Relaxed surfaces of YS3Sr2 (P-3m1)

Miller indices refer to the conventional cell with roughly a = 4.1 Å, c = 10.0 Å. A slab's termination, or an adsorbate's site, needn't be the most stable one. Unless it was free, the lattice is the bulk crystal's, which may come from another functional.

A (01-12) slab (15 S, 10 Sr and 5 Y atoms), relaxed in r2SCAN+rVV10:
30
Lattice="4.0844 0 0 0 12.4291 0 0 0 27.2332" pbc="T T F"
S 0 4.16 7.656
Sr 2.042 6.297 7.724
S 0 8.553 7.696
Sr 2.042 2.033 7.851
S 0 12.315 7.879
Y 2.042 10.454 8.096
S 2.042 6.198 10.622
Sr 0 4.07 10.68
Sr 0 8.324 10.701
S 2.042 10.49 10.732
Y 0 12.423 10.739
S 2.042 1.924 10.79
S 0 0.093 13.569
Y 2.042 2.013 13.617
Sr 2.042 6.094 13.59
S 0 8.228 13.617
Sr 2.042 10.361 13.643
S 0 3.934 13.665
S 2.042 2.103 16.443
Y 0 4.032 16.494
S 2.042 5.966 16.501
Sr 0 8.132 16.532
S 2.042 10.258 16.611
Sr 0 12.386 16.553
Y 2.042 6.002 19.137
Sr 2.042 1.993 19.383
S 0 4.14 19.354
S 0 7.903 19.537
Sr 2.042 10.159 19.509
S 0 12.296 19.577

A (01-12) slab with S4Y2 beyond the crystal's formula (22 S, 12 Sr and 8 Y atoms), relaxed in r2SCAN+rVV10:
42
Lattice="4.0844 0 0 0 24.8581 0 0 0 24.3249" pbc="T T F"
S 0 4.297 7.546
Sr 2.042 2.188 7.692
Sr 2.042 6.418 7.688
S 0 21.328 7.701
S 0 0.068 7.809
S 0 8.628 7.764
Y 2.042 22.94 7.954
Y 2.042 10.588 8.173
S 0 12.274 8.151
Sr 0 4.136 10.55
Sr 0 20.588 10.536
Y 0 0.109 10.646
S 2.042 2 10.639
S 2.042 6.25 10.602
S 2.042 22.988 10.627
Sr 0 16.465 10.729
Sr 0 8.336 10.765
S 2.042 10.493 10.834
S 2.042 18.5 10.798
Y 0 12.467 10.87
S 2.042 14.335 10.926
S 0 0.107 13.399
Y 2.042 1.975 13.455
S 0 3.95 13.491
S 0 20.801 13.527
Sr 2.042 6.106 13.56
Sr 2.042 22.836 13.596
S 0 8.192 13.723
S 0 12.442 13.685
Y 2.042 14.333 13.678
S 0 16.312 13.697
Sr 2.042 10.306 13.775
Sr 2.042 18.713 13.788
S 2.042 2.169 16.174
Y 0 3.855 16.151
Y 0 16.36 16.371
S 2.042 14.375 16.516
S 2.042 5.814 16.561
Sr 0 8.025 16.637
Sr 0 12.255 16.633
S 2.042 17.972 16.624
S 2.042 10.146 16.779

A (01-12) slab with S6Sr4 beyond the crystal's formula (24 S, 16 Sr and 6 Y atoms), relaxed in r2SCAN+rVV10:
46
Lattice="8.1688 0 0 0 12.4291 0 0 0 24.3249" pbc="T T F"
S 4.021 4.097 7.601
Sr 2.044 1.872 7.716
S 0.064 4.098 7.651
Sr 6.127 6.217 7.698
Sr 2.04 6.409 7.656
S 8.005 8.405 7.738
Sr 6.129 2.057 7.757
S 4.244 8.403 7.755
Y 6.124 10.309 8.001
S 4.224 12.335 8.01
S 8.032 12.328 8.007
Sr 0.008 4.099 10.6
Sr 4.081 4.096 10.563
S 2.04 6.201 10.631
S 6.132 6.19 10.68
Sr 0.045 8.333 10.66
Sr 4.042 8.33 10.667
S 6.125 10.491 10.711
Y 0.04 12.393 10.693
Y 4.047 12.395 10.693
S 2.034 1.897 10.755
S 6.136 1.905 10.8
S 2.051 10.544 10.858
S 8.16 0.109 13.525
S 4.076 3.899 13.467
S 4.093 0.117 13.569
Y 2.08 2.047 13.632
Y 6.087 2.049 13.632
S 0.001 3.951 13.614
S 8.164 8.252 13.645
Sr 2.084 6.113 13.658
Sr 6.082 6.109 13.665
S 4.086 8.242 13.694
Sr 6.119 10.343 13.725
Sr 2.046 10.346 13.762
S 1.903 2.107 16.315
S 6.264 2.114 16.318
Y 0.002 4.133 16.324
Sr 4.083 0.141 16.609
S 1.882 6.039 16.57
S 6.29 6.038 16.587
Sr -0.001 8.226 16.626
Sr 8.167 12.385 16.567
Sr 4.086 8.034 16.669
S 2.106 10.345 16.724
S 6.062 10.344 16.673

A (01-12) slab with S4Y2 beyond the crystal's formula (22 S, 12 Sr and 8 Y atoms), relaxed in r2SCAN+rVV10:
42
Lattice="4.0844 0 0 0 24.8581 0 0 0 27.2332" pbc="T T F"
S 0 9.053 7.728
Y 2.042 10.74 7.994
S 0 12.592 8.153
Sr 0 8.184 10.449
S 2.042 18.645 10.524
S 2.042 6.058 10.636
Sr 0 16.526 10.578
Sr 0 3.998 10.661
S 2.042 10.578 10.728
Y 0 12.558 10.746
Sr 0 20.76 10.672
S 2.042 22.959 10.688
S 2.042 1.828 10.753
S 2.042 14.42 10.902
Y 0 24.837 11.032
S 0 16.408 13.536
Sr 2.042 18.547 13.527
Y 2.042 1.962 13.569
S 0 3.906 13.63
Sr 2.042 6.127 13.557
S 0 8.228 13.617
S 0 12.549 13.603
S 0 20.657 13.617
S 0 0.048 13.697
Sr 2.042 10.329 13.677
Y 2.042 14.493 13.664
Sr 2.042 22.767 13.706
Y 0 16.476 16.202
S 2.042 2.036 16.332
Y 0 3.898 16.487
S 2.042 5.877 16.506
S 2.042 14.628 16.48
S 2.042 18.355 16.545
S 2.042 10.398 16.597
Sr 0 12.458 16.573
Sr 0 20.554 16.561
S 2.042 22.669 16.709
Sr 0 24.788 16.656
Sr 0 8.272 16.784
S 0 3.863 19.08
Y 2.042 5.716 19.239
S 0 7.403 19.506

A (01-12) slab with S4Y2 beyond the crystal's formula (16 S, 8 Sr and 6 Y atoms), relaxed in r2SCAN+rVV10:
30
Lattice="4.0844 0 0 0 12.4291 0 0 0 30.1415" pbc="T T F"
S 0 9.14 7.68
Y 2.042 10.816 7.966
S 0 0.238 8.193
Sr 0 8.199 10.374
Sr 0 4.025 10.549
S 2.042 6.075 10.579
S 2.042 10.564 10.708
Y 0 0.095 10.774
S 2.042 1.943 10.984
Sr 2.042 6.107 13.498
S 0 8.229 13.512
S 0 0.085 13.633
S 0 3.933 13.632
Sr 2.042 10.325 13.646
Y 2.042 2.023 13.718
Y 0 4.017 16.424
S 2.042 2.107 16.51
S 2.042 5.955 16.509
Sr 0 8.144 16.495
S 2.042 10.24 16.629
Sr 0 12.362 16.643
S 0 4.097 19.157
Y 2.042 5.945 19.368
S 0 7.905 19.433
Sr 2.042 2.015 19.593
S 0 12.394 19.562
Sr 2.042 10.27 19.768
S 2.042 5.802 21.948
Y 0 7.653 22.175
S 2.042 9.329 22.462

A (01-12) slab with S3Y beyond the crystal's formula (24 S, 14 Sr and 8 Y atoms), relaxed in r2SCAN+rVV10:
46
Lattice="8.1688 0 0 0 12.4291 0 0 0 24.3249" pbc="T T F"
S 4.173 4.315 7.615
S 8.079 4.32 7.605
Sr 2.044 6.216 7.636
Sr 6.129 2.165 7.658
Sr 6.124 6.372 7.688
S 0.035 8.639 7.763
S 4.048 8.638 7.765
S 4.148 12.288 7.983
S 8.105 12.29 8.007
Y 6.128 10.464 8.142
Y 2.037 10.571 8.114
Sr 0.034 4.072 10.475
Sr 4.052 4.069 10.489
S 2.043 6.224 10.613
S 6.125 6.225 10.646
S 6.128 1.944 10.713
Y 0.009 0.053 10.789
Y 4.068 0.065 10.754
S 2.035 1.915 10.824
Sr 0.005 8.316 10.754
Sr 4.078 8.318 10.754
S 2.042 10.515 10.777
S 6.125 10.515 10.8
S 4.092 0.098 13.501
Y 6.117 1.96 13.536
S 0.002 3.927 13.525
S 4.084 3.927 13.548
S 8.167 0.069 13.612
Y 2.059 1.948 13.571
Sr 2.049 6.125 13.571
Sr 6.122 6.127 13.571
S 0.002 8.218 13.679
S 4.083 8.218 13.711
Sr 2.075 10.374 13.836
Sr 6.093 10.371 13.85
Y 4.09 3.871 16.211
Y 8.168 3.979 16.183
S 1.979 2.154 16.342
S 6.191 2.152 16.318
S 2.079 5.805 16.56
S 6.092 5.803 16.561
Sr 0.003 8.071 16.637
Sr 4.083 8.227 16.689
S 1.953 10.127 16.71
S 6.216 10.123 16.72
Sr 8.166 12.278 16.667
